Relaxed point defects in Ba3Y2MoO9 (Immm)

Each is one defect in a periodic cell, named by the atoms that it adds and removes. Nearby atoms may have rearranged, and its site needn't be the most stable one. Unless it was free, the lattice is the bulk crystal's, which may come from another functional.

O in place of one Y atom (Ba12Mo4O37Y7, charge +3, atomic moments summing to 1.9 μB), loosely relaxed in r2SCAN:
60
Lattice="-3.0144 -4.2702 9.0351 3.0144 4.2702 9.0351 -6.0288 8.5403 0" pbc="T T T"
Ba -2.891 2.038 2.891
Ba -3.01 6.375 2.996
O 0.033 2.31 3.078
O -5.988 6.184 3.128
Y -5.942 8.525 3.08
O -1.393 4.218 4.319
O -4.538 4.254 4.306
O -1.577 -0.038 4.733
O -4.483 8.485 4.863
Y -3.011 4.256 5.928
Mo -2.962 -0.034 6.039
O -2.955 1.915 6.022
Ba -0.002 2.084 5.994
O -2.949 6.602 6.04
Ba -5.991 6.345 6.059
Mo -3.042 8.569 6.078
O -4.413 -0.041 7.319
O -4.6 4.253 7.303
O -1.155 4.272 7.306
O -1.591 8.581 7.347
O -1.65 -0.074 7.416
O 1.172 4.268 7.41
O -4.313 8.602 7.508
O -7.815 4.283 7.691
O -0.037 4.274 8.178
Ba -3.041 2.017 8.98
Y -6.052 4.273 8.999
Ba -3.019 6.485 8.962
Ba -3.21 -2.274 9.114
Y -0.03 -0.038 9.066
O -5.874 2.096 9.09
O -0.046 2.094 9.078
O -5.853 6.447 9.113
O -0.044 6.439 9.069
Ba -3.209 10.825 9.077
O -2.492 4.254 10.165
O -4.002 4.262 10.31
O -1.711 8.543 10.631
O -4.373 -0.04 10.664
O -1.668 -0.005 10.664
O 1.576 4.233 10.667
O -4.423 8.58 10.783
O -7.192 4.261 10.894
Ba 0.103 2.25 11.932
Ba -6.047 6.447 12.037
Mo -2.984 8.536 12.041
Mo -3.004 0.008 12.052
O -3.019 1.944 12.143
O -3.017 6.606 12.15
Y -3.031 4.3 12.298
O -1.617 -0.025 13.385
O -4.334 8.555 13.53
O -4.739 4.288 13.628
O -1.289 4.303 13.586
O -0.059 2.31 14.987
O -6.056 6.228 15.01
Y -6.003 8.556 14.955
Ba -3.015 2.184 15.069
Ba -2.979 6.479 15.122
Y -3.038 4.305 18.062

O in place of one Y atom (Ba12Mo4O37Y7, charge -1), loosely relaxed in r2SCAN:
60
Lattice="-3.0144 -4.2702 9.0351 3.0144 4.2702 9.0351 -6.0288 8.5403 0" pbc="T T T"
O -1.211 0.431 1.46
O -6.168 8.232 2.107
Ba -2.898 2.107 2.943
Ba -3.109 6.438 2.963
O 0.217 2.56 3.142
O -6.231 5.941 3.218
O -1.357 4.23 4.423
O -4.598 4.306 4.397
O -1.759 0.145 4.692
O -4.264 8.335 4.714
Ba -0.028 2.114 5.867
Ba -5.973 6.448 5.91
Mo -3.01 0.034 6.012
O -3.247 1.948 5.973
Y -3.004 4.276 5.987
Mo -3.003 8.539 6.02
O -2.764 6.584 6.063
O 1.424 4.377 7.325
O -1.605 0.23 7.404
O -7.514 4.067 7.4
O -4.393 8.383 7.424
O -4.357 -0.065 7.509
O -1.547 3.877 7.519
O -4.521 4.532 7.5
O -1.648 8.684 7.487
Ba -3.005 -2.056 8.943
Y 0.02 0.045 9.013
Ba -3.101 2.193 9.04
Y 0 4.202 8.983
Y -6.042 4.335 8.995
Ba -2.964 6.362 9.024
Ba -2.928 10.724 8.966
O -0.186 6.395 9.105
O -5.892 2.145 9.221
O -6.401 6.489 9.188
O 0.509 2.103 9.356
O -7.894 4.283 10.523
O -1.706 0.3 10.608
O -4.396 -0.072 10.695
O -1.379 4.085 10.738
O -4.637 4.48 10.726
O -4.333 8.207 10.657
O -1.65 8.597 10.681
Mo -2.996 0.093 12.013
Ba 0.125 2.234 12.03
Ba -6.145 6.324 12.007
Mo -3.02 8.425 12.027
O -3.316 2.032 12.139
Y -3.009 4.269 12.111
O -2.693 6.499 12.19
O -1.554 0.339 13.317
O -4.438 8.177 13.371
O -1.446 4.067 13.84
O -4.578 4.43 13.825
Y 0.01 0.014 14.978
O -6.248 6.19 15.034
Ba -2.99 2.09 15.069
O 0.231 2.349 15.1
Ba -3.024 6.46 15.055
Y -3.017 4.268 18.061

O in place of one Y atom (Ba12Mo4O37Y7, charge +2, atomic moments summing to 1 μB), loosely relaxed in r2SCAN:
60
Lattice="-3.0144 -4.2702 9.0351 3.0144 4.2702 9.0351 -6.0288 8.5403 0" pbc="T T T"
Ba -2.902 2.041 2.806
Ba -3.002 6.367 2.985
O 0.022 2.31 3.066
Y -5.922 8.532 3.092
O -5.991 6.186 3.184
O -4.525 4.24 4.295
O -1.393 4.211 4.327
O -1.578 -0.028 4.73
O -4.506 8.479 4.904
Y -3.018 4.242 5.919
Mo -2.966 -0.042 6.03
Ba -0.027 2.064 6.046
O -2.922 6.595 6.029
O -2.933 1.914 6.053
Ba -6 6.336 6.064
Mo -3.045 8.566 6.09
O -4.422 -0.019 7.301
O -4.629 4.273 7.269
O -1.175 4.281 7.302
O -1.57 8.608 7.317
O -1.653 -0.148 7.4
O 1.166 4.276 7.389
O -4.289 8.548 7.526
O -7.835 4.311 7.703
O -0.046 4.249 8.169
Ba -2.998 2.004 8.973
O -0.038 2.024 8.984
Y -6.059 4.276 9.003
Ba -2.954 6.461 8.973
Ba -3.334 -2.289 9.101
Y -0.047 -0.067 9.066
O -5.813 2.136 9.105
O -0.041 6.502 9.085
Ba -3.305 10.839 9.054
O -5.751 6.404 9.199
O -2.399 4.228 10.191
O -3.918 4.234 10.278
O -1.74 8.593 10.626
O -4.376 -0.01 10.679
O -1.675 -0.006 10.674
O 1.617 4.216 10.678
O -4.454 8.611 10.824
O -7.152 4.256 10.935
Ba 0.068 2.292 11.819
Ba -6.058 6.463 12.038
Mo -2.995 8.548 12.036
Mo -3.007 0.009 12.062
O -3.027 6.609 12.13
O -3.02 1.949 12.172
Y -3.043 4.302 12.298
O -1.615 -0.05 13.387
O -4.762 4.306 13.611
O -1.291 4.339 13.574
O -4.31 8.533 13.565
Y -6.001 8.566 14.945
O -0.097 2.31 14.954
O -6.089 6.232 15.032
Ba -3.024 2.205 15.112
Ba -2.968 6.494 15.133
Y -3.055 4.321 18.056

Ba in place of one O atom (Ba13Mo4O35Y8, charge +2), loosely relaxed in r2SCAN:
60
Lattice="-3.0144 -4.2702 9.0351 3.0144 4.2702 9.0351 -6.0288 8.5403 0" pbc="T T T"
Ba -3.004 6.514 2.876
Ba -2.971 2.142 3.001
Y 0.042 0.071 3.111
O -6.065 6.152 3.091
O -0.178 2.397 3.194
O -1.64 4.357 4.3
O -4.726 4.242 4.369
O -4.108 8.519 4.387
O -1.26 -0.021 5.041
Ba -6.366 5.756 5.864
Mo -2.593 8.546 5.92
O -2.994 1.927 5.978
Ba -0.357 2.754 5.951
Y -3.128 4.492 5.972
Mo -2.969 0.01 6.111
O -3.172 6.783 6.232
O -3.163 10.312 6.192
Ba -5.305 8.528 6.637
O -4.479 -0.033 7.342
O -4.626 4.055 7.353
O -7.615 4.153 7.422
O -1.485 8.539 7.444
O -1.593 4.405 7.466
O 1.489 4.512 7.46
O -1.824 0.021 7.663
O 0.422 1.896 8.515
O -5.727 6.659 8.581
Ba -3.186 2.26 8.94
Ba -3.14 -2.232 8.998
Y -6.038 4.385 9.001
Y -5.993 -0.007 9.058
Y 0.016 4.162 9.071
Ba -2.931 6.3 9.092
Ba -2.917 10.845 9.141
O -6.04 2.158 9.232
O -0.065 6.378 9.313
Y -0.227 0.046 9.38
O -1.537 3.641 10.488
O -7.648 4.593 10.494
O -4.303 0.03 10.593
O -4.476 4.451 10.564
O -4.37 8.502 10.613
O -1.651 8.583 10.658
O 1.431 4.111 10.77
O -1.623 0.01 10.919
Mo -2.998 8.494 11.945
Y -2.867 4.243 11.999
Ba -5.967 6.259 12.024
O -2.865 6.565 11.982
Mo -3.133 0.078 12.072
O -3.166 1.951 12.213
Ba 0.053 2.218 12.169
O -4.501 8.344 13.31
O -1.818 0.055 13.54
O -4.403 4.332 13.576
O -1.193 4.281 13.59
O 0.034 2.33 14.983
Y -6.147 8.355 14.999
Ba -2.829 2.157 15.139
Ba -2.831 6.38 15.072

Ba in place of one O atom (Ba13Mo4O35Y8, charge +4), loosely relaxed in r2SCAN:
60
Lattice="-3.0144 -4.2702 9.0351 3.0144 4.2702 9.0351 -6.0288 8.5403 0" pbc="T T T"
O -0.053 2.42 2.804
Y -0.12 -0.157 2.924
Ba -3.123 6.499 3.049
Ba -2.981 2.289 3.156
O -5.89 6.151 3.205
O -4.599 4.125 4.365
O -1.273 4.27 4.383
O -4.34 8.548 4.599
O -1.638 0.029 4.666
Ba 0.357 2.077 5.334
O -3.197 6.608 5.948
Y -3.009 4.309 6.032
Ba -6.056 6.348 6.043
Mo -2.992 8.501 6.01
Mo -3 0.007 6.063
O -2.709 2.015 6.2
O -1.564 -0.156 7.404
O -4.357 0.097 7.404
O 1.264 3.773 7.384
O -4.457 8.73 7.392
O -4.539 4.197 7.488
O -7.659 4.55 7.468
O -1.466 4.694 7.527
O -1.727 8.306 7.456
Ba -0.972 2.306 8.046
O -6.24 2.074 8.994
Y -6.168 4.275 9.021
Ba -3.073 6.239 9.049
Y -0.135 8.495 9.025
Ba -2.947 10.65 8.962
Ba -2.83 -1.984 9.059
Y -5.857 8.363 9.124
Y 0.193 4.64 9.163
O -5.807 6.41 9.211
Ba -3.701 2.244 9.336
O 0.602 6.577 9.526
O -1.536 3.971 10.388
O -1.687 0.283 10.461
O 1.441 3.548 10.503
O -7.621 4.368 10.616
O -1.695 8.456 10.672
O -4.395 8.704 10.708
O -4.468 0.259 10.77
O -4.621 4.163 10.753
Mo -3.025 0.096 11.961
Ba -5.919 6.233 12.009
O -3.07 6.569 12.029
Ba -0.04 2.096 12.138
Y -2.922 4.284 12.059
Mo -3.007 8.518 12.084
O -2.926 1.994 12.226
O -1.538 -0.081 13.227
O -4.375 8.492 13.421
O -1.307 4.542 13.741
O -4.575 4.179 13.802
Ba -3.063 2.094 14.978
O -0.151 2.381 14.973
O -5.901 6.168 14.978
Y -0.075 -0.043 15.051
Ba -2.996 6.475 15.073

Ba in place of one O atom (Ba13Mo4O35Y8, charge +3, atomic moments summing to 0.9 μB), loosely relaxed in r2SCAN:
60
Lattice="-3.0144 -4.2702 9.0351 3.0144 4.2702 9.0351 -6.0288 8.5403 0" pbc="T T T"
Ba -3.015 6.505 2.851
Ba -2.965 2.142 2.989
Y 0.046 0.07 3.105
O -6.059 6.144 3.098
O -0.164 2.399 3.197
O -1.631 4.355 4.288
O -4.711 4.228 4.351
O -4.101 8.52 4.411
O -1.309 -0.018 5.019
Ba -6.342 5.728 5.86
Mo -2.623 8.551 5.889
O -2.984 1.925 5.988
Ba -0.331 2.768 5.96
Y -3.118 4.495 5.968
Mo -2.964 0.007 6.1
O -3.211 6.798 6.23
O -3.211 10.3 6.193
Ba -5.375 8.519 6.679
O -4.466 -0.038 7.314
O -7.605 4.134 7.416
O -4.614 4.082 7.355
O -1.52 8.536 7.427
O -1.581 4.424 7.457
O 1.494 4.495 7.457
O -1.85 0.019 7.667
O 0.402 1.887 8.515
O -5.75 6.67 8.595
Ba -3.179 2.271 8.939
Ba -3.131 -2.251 9.004
Y -6 -0.005 9.043
Y -6.035 4.384 9.002
Y 0.024 4.168 9.073
Ba -2.93 6.306 9.08
Ba -2.925 10.844 9.127
O -6.019 2.152 9.206
O -0.054 6.385 9.298
Y -0.221 0.054 9.419
O -1.523 3.651 10.502
O -7.636 4.568 10.507
O -4.291 0.032 10.589
O -4.49 4.444 10.592
O -4.374 8.505 10.627
O -1.659 8.59 10.635
O 1.439 4.115 10.771
O -1.62 0.026 10.94
Mo -2.99 8.486 11.942
Y -2.871 4.241 11.988
Ba -5.967 6.272 12.009
O -2.857 6.563 11.971
Mo -3.138 0.083 12.073
O -3.177 1.956 12.208
Ba 0.073 2.211 12.166
O -4.49 8.328 13.307
O -1.83 0.071 13.534
O -4.362 4.344 13.638
O -1.164 4.282 13.618
O 0.046 2.323 14.986
Y -6.138 8.364 14.996
Ba -2.837 6.404 15.089
Ba -2.839 2.14 15.152

Ba in place of one Y atom (Ba13Mo4O36Y7, charge -1), loosely relaxed in r2SCAN:
60
Lattice="-3.0144 -4.2702 9.0351 3.0144 4.2702 9.0351 -6.0288 8.5403 0" pbc="T T T"
Y -2.983 4.244 0.026
O -1.121 0.528 1.489
Ba -2.939 2.095 3.028
O -6.097 6.203 2.957
Ba -3.006 6.392 2.955
Y -5.971 8.529 3.089
O 0.178 2.366 3.234
O -4.478 4.361 4.151
O -1.273 4.279 4.422
O -1.763 0.001 4.598
O -4.561 8.441 4.891
O -3.254 1.883 5.774
Y -3.076 4.282 5.94
Mo -3.076 0.016 6.028
Ba -0.038 2.188 6.011
Mo -3.028 8.587 6.037
Ba -6.044 6.415 6.082
O -2.935 6.615 6.102
O 1.226 4.268 6.922
O -4.807 4.307 7.175
O -1.583 0.222 7.323
O -1.644 8.853 7.285
O -1.837 3.606 7.435
O -4.304 8.586 7.512
O -4.234 -0.011 7.594
O -7.797 4.125 7.682
O -0.586 6.616 8.522
Ba -2.913 -2.135 8.973
Y -0.052 0.042 8.991
Y -6.02 4.275 9.047
O -6.144 6.452 8.954
Ba -3.121 6.466 8.987
O -5.903 2.099 9.135
Ba -3.142 2.113 9.069
Ba -0.073 4.273 9.064
Ba -2.97 10.699 9.092
O 0.541 1.937 9.55
O -4.189 4.414 10.348
O -1.803 -0.001 10.486
O -1.741 8.519 10.556
O -4.462 -0.221 10.736
O -4.4 8.257 10.8
O -7.214 4.242 10.931
O -1.168 4.267 11.285
Mo -2.972 -0.018 12.027
O -3.161 1.921 11.98
Ba -6.001 6.353 11.991
Mo -2.999 8.498 12.033
Ba 0.072 2.161 12.086
Y -3.03 4.263 12.133
O -2.929 6.578 12.297
O -1.45 0.169 13.125
O -4.224 8.602 13.518
O -4.817 4.213 13.592
O -1.601 4.052 14.015
O -6.12 6.24 14.797
Ba -3.068 2.072 15.042
Y -6.014 8.55 14.983
O 0.155 2.338 15.115
Ba -3.053 6.483 15.122

Y in place of one O atom (Ba12Mo4O35Y9, charge +3), loosely relaxed in r2SCAN:
60
Lattice="-3.0144 -4.2702 9.0351 3.0144 4.2702 9.0351 -6.0288 8.5403 0" pbc="T T T"
Ba -3.008 6.41 2.894
Ba -2.992 2.07 2.967
O -5.922 6.209 2.992
Y 0 0.082 3.091
O -0.163 2.342 3.132
O -4.557 4.265 4.168
O -1.517 4.234 4.348
O -1.561 -0.006 4.792
O -4.588 8.558 4.811
Mo -2.971 8.535 5.777
O -3.083 6.64 5.936
Mo -3.088 0.007 5.989
O -3.056 1.909 5.966
Ba -0.031 2.167 5.985
Y -3.049 4.242 5.951
Ba -6.068 6.419 5.968
O -4.52 -0.025 7.322
O -1.403 4.15 7.362
O -7.434 4.433 7.395
O -1.817 -0.023 7.519
O -1.773 8.579 7.519
O -4.398 4.112 7.553
O 1.666 4.411 7.552
O 0.804 1.667 8.578
O -5.248 6.883 8.596
Y -3.664 8.54 8.693
Ba -3.332 2.092 9.032
Y 0.102 4.019 8.997
Y -5.924 4.522 9.018
Y -0.145 8.535 9.018
Ba -3.32 -2.092 9.053
Ba -2.695 5.709 9.132
Ba -2.688 11.357 9.112
Y -0.458 0.015 9.154
O -6.063 2.217 9.161
O -0.061 6.317 9.163
O -2.046 8.545 10.299
O -1.571 3.743 10.488
O -7.579 4.726 10.544
O -4.524 0.01 10.689
O -1.838 -0.048 10.718
O 1.446 4.132 10.715
O -4.585 4.424 10.754
O -4.631 8.554 10.813
Ba -5.976 6.433 12.047
O -2.936 6.621 12.026
Mo -3.053 8.537 12.032
Mo -3.146 0.006 12.131
Ba 0.075 2.198 12.112
O -3.181 1.905 12.188
Y -2.996 4.18 12.15
O -1.73 -0.002 13.414
O -4.328 8.561 13.405
O -1.265 4.304 13.58
O -4.214 4.257 13.993
O -0.05 2.348 14.933
O -6.046 6.205 14.886
Y 0.005 0.042 14.99
Ba -3.034 2.057 15.179
Ba -3.044 6.44 15.154

Y in place of one O atom (Ba12Mo4O35Y9, charge +5), loosely relaxed in r2SCAN:
60
Lattice="-3.0144 -4.2702 9.0351 3.0144 4.2702 9.0351 -6.0288 8.5403 0" pbc="T T T"
Y -3.026 4.23 0.163
Y -0.1 0.018 2.81
Ba -2.952 6.314 2.892
Ba -3.02 2.187 3.067
O -6.074 6.201 3.09
O -0.002 2.332 3.24
O -4.69 4.274 4.364
O -1.385 4.47 4.403
O -1.483 -0.031 4.611
O -3.676 9.972 5.498
O -3.644 6.975 5.589
Y -5.635 8.517 5.798
O -2.933 1.97 5.917
Y -3.109 4.373 5.94
Mo -2.983 0.013 6.017
Ba -0.292 2.787 6.108
Mo -2.754 8.508 6.089
Ba -6.292 5.713 6.228
O -1.213 0.042 7.153
O 1.41 4.139 7.299
O -7.619 3.878 7.445
O -4.596 4.261 7.424
O -1.622 4.607 7.446
O -1.609 8.615 7.446
O -3.987 0.093 7.523
O -4.321 8.521 7.515
O 0.298 6.509 8.69
Ba -3.026 -2.109 8.973
O -5.787 2.03 8.998
Y -0.026 4.383 9.042
O -6.176 6.376 8.995
Ba -3.19 10.686 9.016
Y -0.017 0.009 9.086
O -0.091 2.16 9.12
Ba -3.031 2.278 9.065
Ba -3.162 6.305 9.135
Y -6.078 4.176 9.181
O 1.847 4.341 10.177
O -4.305 4.31 10.492
O -1.723 -0.06 10.627
O -4.393 8.528 10.675
O -1.669 8.482 10.679
O -4.423 -0.111 10.765
O -1.214 4.459 10.875
O -7.186 4.212 11.133
Ba -6.003 6.453 11.886
Mo -3.006 0.017 12.012
O -2.966 1.945 11.996
Ba -0.015 2.142 11.952
Mo -3.052 8.523 12.04
Y -2.937 4.292 12.067
O -3.033 6.603 12.14
O -1.612 0.06 13.345
O -4.45 8.458 13.383
O -4.543 4.194 13.816
O -1.325 4.244 13.836
Y -0.074 -0.033 14.956
Ba -2.824 2.081 15.105
O 0.09 2.334 15.084
Ba -2.808 6.422 15.238

Y in place of one O atom (Ba12Mo4O35Y9, charge +4, atomic moments summing to 0.8 μB), loosely relaxed in r2SCAN:
60
Lattice="-3.0144 -4.2702 9.0351 3.0144 4.2702 9.0351 -6.0288 8.5403 0" pbc="T T T"
Ba -2.992 2.077 2.947
Ba -3.02 6.408 2.858
O -5.944 6.204 3.025
Y 0 0.078 3.079
O -0.172 2.346 3.135
O -4.578 4.279 4.214
O -1.548 4.259 4.322
O -4.396 8.534 4.674
O -1.535 -0.002 4.819
Mo -2.899 8.538 5.796
Mo -3.092 0.007 5.969
O -3.061 1.914 5.955
Ba -0.05 2.182 5.97
Y -3.036 4.239 5.954
Ba -6.08 6.396 5.97
O -3.099 6.68 6.079
O -4.543 -0.024 7.29
O -1.379 4.135 7.341
O -7.422 4.444 7.376
O -1.856 -0.032 7.516
O -4.404 4.115 7.542
O 1.663 4.418 7.551
O -1.845 8.589 7.575
O 0.815 1.634 8.557
O -5.247 6.912 8.597
Y -3.693 8.538 8.834
Ba -3.337 2.09 9.016
Y 0.111 4.009 8.998
Y -5.923 4.534 9.018
Y -0.134 8.531 9.016
Ba -3.317 -2.102 9.058
Y -0.504 0.02 9.127
O -6.062 2.219 9.144
Ba -2.681 5.701 9.08
O -0.068 6.314 9.142
Ba -2.677 11.366 9.075
O -2.018 8.549 10.356
O -1.577 3.733 10.459
O -7.587 4.735 10.526
O -4.516 0.012 10.666
O -1.827 -0.035 10.737
O 1.446 4.125 10.714
O -4.592 4.43 10.758
O -4.637 8.555 10.843
Ba -5.997 6.444 12.031
O -2.934 6.62 12.044
Mo -3.153 0.009 12.127
Ba 0.071 2.181 12.095
Y -2.966 4.173 12.095
Mo -3.044 8.53 12.074
O -3.179 1.913 12.195
O -1.757 -0.019 13.438
O -4.334 8.531 13.426
O -1.265 4.31 13.561
O -4.285 4.261 13.951
O -0.058 2.345 14.908
Y -0.003 0.046 14.99
O -6.068 6.173 14.991
Ba -2.987 2.022 15.173
Ba -2.999 6.487 15.163

Y in place of one Ba atom (Ba11Mo4O36Y9, charge +1), loosely relaxed in r2SCAN:
60
Lattice="-3.0144 -4.2702 9.0351 3.0144 4.2702 9.0351 -6.0288 8.5403 0" pbc="T T T"
O -1.294 0.506 1.411
Ba -3.007 6.409 2.935
Ba -3 2.068 2.957
O -6.283 6.215 2.984
Y -6.056 8.491 3.068
O 0.219 2.378 3.151
O -1.381 4.198 4.344
O -4.621 4.501 4.277
O -1.692 0.174 4.597
O -4.415 8.403 4.678
O -3.239 1.956 5.933
O -2.796 6.631 5.943
Mo -3.02 -0.03 6.047
Ba -0.068 2.139 6.039
Y -3.007 4.238 5.951
Ba -6.026 6.368 6.026
Mo -3.01 8.517 6.028
O -1.611 0.245 7.321
O -4.587 4.563 7.348
O -4.309 -0.128 7.443
O -1.489 4.028 7.429
O -4.363 8.339 7.43
O -1.641 8.715 7.372
O -7.716 4.126 7.627
O 1.676 4.769 7.572
Y -2.776 -2.941 9.007
Y -5.938 -0.053 9.032
Y -0.044 -0.046 9.029
Ba -2.949 2.133 9.026
Y -5.934 4.255 9.026
Y 0.022 4.289 9.032
O -6.704 6.421 8.971
Ba -2.984 6.353 9.011
O -0.453 6.446 8.993
Ba -3.004 10.535 9.025
O -5.708 2.094 9.077
O 0.324 2.081 9.053
O -7.629 4.232 10.516
O -4.487 4.629 10.617
O -1.686 8.674 10.637
O -4.38 -0.154 10.705
O -1.647 0.205 10.712
O -4.4 8.309 10.68
O -1.366 4.107 10.751
Mo -3.021 -0.025 12.024
Ba -0.062 2.115 12.021
Ba -6.043 6.347 12.021
Mo -3.005 8.509 12.032
O -3.232 1.966 12.081
Y -2.999 4.238 12.105
O -2.794 6.629 12.174
O -1.643 0.201 13.429
O -4.354 8.438 13.444
O -4.684 4.472 13.717
O -1.455 4.145 13.813
O 0.239 2.369 14.961
O -6.295 6.214 15.035
Y -6.057 8.482 14.984
Ba -2.993 2.073 15.104
Ba -3.006 6.418 15.128

Mo in place of one O atom (Ba12Mo5O35Y8, charge +2), loosely relaxed in r2SCAN:
60
Lattice="-3.0144 -4.2702 9.0351 3.0144 4.2702 9.0351 -6.0288 8.5403 0" pbc="T T T"
Ba -2.978 6.431 2.824
O -5.914 6.255 2.883
Y 0.002 0.043 3.024
Ba -2.977 2.093 2.961
O -0.092 2.357 3.153
O -1.611 4.302 4.202
O -4.849 4.302 4.439
O -1.52 0.013 4.79
O -3.016 1.944 5.902
Ba -6.182 6.321 5.883
Mo -3.048 0.036 5.979
Ba -0.117 2.338 6.018
Y -3.066 4.372 5.999
Mo -3.021 8.807 5.96
O -3.285 6.663 6.294
O -4.941 8.592 6.554
O -4.572 0.023 7.242
O -7.367 4.225 7.151
O -1.393 4.337 7.328
O 1.706 4.358 7.525
O -1.83 8.396 7.522
O -1.932 -0.017 7.55
O -4.347 3.947 7.593
Mo -3.818 7.819 7.939
O -5.512 6.612 8.525
O 0.234 2.016 8.86
Y -6.019 4.366 8.932
Ba -3.205 -2.173 9.003
Y -0.321 0.036 9.025
Ba -3.162 2.117 9.035
Y 0.087 4.172 8.989
Y -0.065 8.531 8.992
Ba -2.952 10.899 9.06
O -6.139 2.149 9.155
O 0.037 6.391 9.155
Ba -2.714 5.757 9.351
O -3.919 8.435 9.908
O -4.278 0.01 10.52
O -7.581 4.644 10.532
O -1.548 3.984 10.573
O -4.581 4.332 10.67
O 1.47 4.256 10.727
O -1.556 -0.053 10.804
O -1.385 8.504 10.827
Ba -5.899 6.432 11.864
Mo -2.91 8.537 11.936
Ba -0.049 2.254 11.985
O -2.981 6.603 12.016
Mo -3.095 0.005 12.062
O -3.142 1.938 12.067
Y -3.057 4.185 12.179
O -4.592 8.637 12.856
O -1.841 0.134 13.478
O -1.293 4.306 13.589
O -4.464 4.339 13.841
O -6.287 6.338 14.556
Y -0.028 0.063 14.893
O -0.026 2.361 14.912
Ba -3.087 2.135 15.148
Ba -2.92 6.472 15.081

Mo in place of one O atom (Ba12Mo5O35Y8, charge +4), loosely relaxed in r2SCAN:
60
Lattice="-3.0144 -4.2702 9.0351 3.0144 4.2702 9.0351 -6.0288 8.5403 0" pbc="T T T"
Ba -2.988 6.464 2.908
Ba -2.943 2.034 2.992
O 0.081 2.369 3.028
O -6.16 6.16 2.985
Y -0.004 0.043 3.172
O -4.575 4.34 4.115
O -1.448 4.122 4.342
O -1.639 0.124 4.757
O -4.62 8.437 4.997
O -3.26 1.941 5.934
Mo -3.039 8.466 5.945
Mo -3.068 0.028 6.028
Ba -0.02 2.214 5.978
Y -3.012 4.222 5.963
O -2.945 6.582 5.953
Ba -6.102 6.307 6.119
O -7.372 4.205 7.214
O -4.481 -0.102 7.383
O -1.45 4.001 7.43
O -1.771 0.248 7.46
O -4.466 4.436 7.466
O 1.628 4.48 7.514
O -1.796 8.501 7.611
O -4.862 10.053 8.394
Mo -3.46 8.892 8.629
O -6.521 6.481 8.947
Ba -3.2 -2.028 9.019
O -5.95 2.15 9.044
Ba -3.205 2.2 9.035
Y 0.051 4.239 9.037
Y -5.956 4.368 9.031
Y -0.374 -0.038 9.122
Ba -2.852 5.916 9.089
Y -0.045 8.543 9.067
Ba -2.689 11.586 9.145
O -0.159 6.357 9.195
O -4.408 8.203 10.239
O -2.009 8.726 10.245
O -1.496 3.803 10.577
O -4.461 4.409 10.626
O -4.42 -0.013 10.676
O -1.71 0.288 10.737
O 1.519 4.257 10.685
O -7.344 4.279 10.924
Ba -6.015 6.365 11.919
O -2.799 6.624 11.936
Mo -2.979 8.527 11.984
Mo -3.089 0.036 12.103
Ba 0.01 2.222 12.149
Y -2.976 4.216 12.123
O -3.245 1.938 12.279
O -4.48 8.421 13.074
O -1.695 0.046 13.421
O -1.358 4.19 13.686
O -4.515 4.384 13.877
O 0.11 2.365 14.998
Y -6.037 8.514 14.962
Ba -2.983 2.078 15.132
O -6.143 6.129 15.132
Ba -3.048 6.408 15.169

Mo in place of one O atom (Ba12Mo5O35Y8, charge +6), loosely relaxed in r2SCAN:
60
Lattice="-3.0144 -4.2702 9.0351 3.0144 4.2702 9.0351 -6.0288 8.5403 0" pbc="T T T"
Ba -2.968 2.28 3.039
Y -0.107 -0.034 3.051
O 0 2.366 3.062
Ba -3.179 6.517 3.056
O -6.056 6.236 3.205
O -1.426 4.382 4.3
O -4.728 4.288 4.48
O -4.245 8.548 4.641
O -1.554 0.205 4.954
Ba 0.567 2.159 5.607
Mo -3.089 -0.148 5.936
Y -3.114 4.436 5.968
O -2.947 6.637 6.019
Ba -5.966 6.466 6.118
Mo -2.958 8.564 6.114
O -3.08 2.092 6.252
O -1.179 3.878 7.11
O -7.243 4.404 7.214
O -4.358 -0.108 7.327
O -4.401 8.646 7.38
O -1.655 0.24 7.54
Mo -1.683 2.136 7.502
O -1.7 8.496 7.513
O 1.762 4.344 7.684
O -4.251 4.438 7.724
O -6.187 2.08 9.02
Y 0.172 4.321 9.032
Y -6.068 4.366 9.037
Ba -2.867 -2.088 9.128
Ba -3.151 6.523 9.101
O -6.168 6.572 9.095
Y -0.057 8.44 9.07
Y -5.96 8.615 9.133
Ba -2.822 10.709 9.079
O -0.82 2.25 9.165
O -0.467 6.307 9.244
Ba -3.674 2.216 9.612
O -7.766 4.294 10.504
O -4.326 8.699 10.596
O -4.395 -0.047 10.673
O -1.649 0.046 10.754
O -4.57 4.372 10.771
O -1.625 8.651 10.773
O 1.068 4.175 10.964
Ba -6.005 6.383 11.964
O -2.923 6.621 12.028
Mo -3.013 0.022 12.073
Ba -0.003 1.98 12.07
O -2.968 2.054 12.138
Mo -3.005 8.574 12.086
Y -3.13 4.364 12.288
O -4.499 8.446 13.238
O -1.66 0.076 13.451
O -1.224 4.364 13.598
O -4.468 4.293 13.89
Ba -3.079 2.03 15.023
O 0.102 2.337 14.951
O -5.883 6.225 15.056
Y -5.913 8.527 15.06
Ba -3.004 6.503 15.204
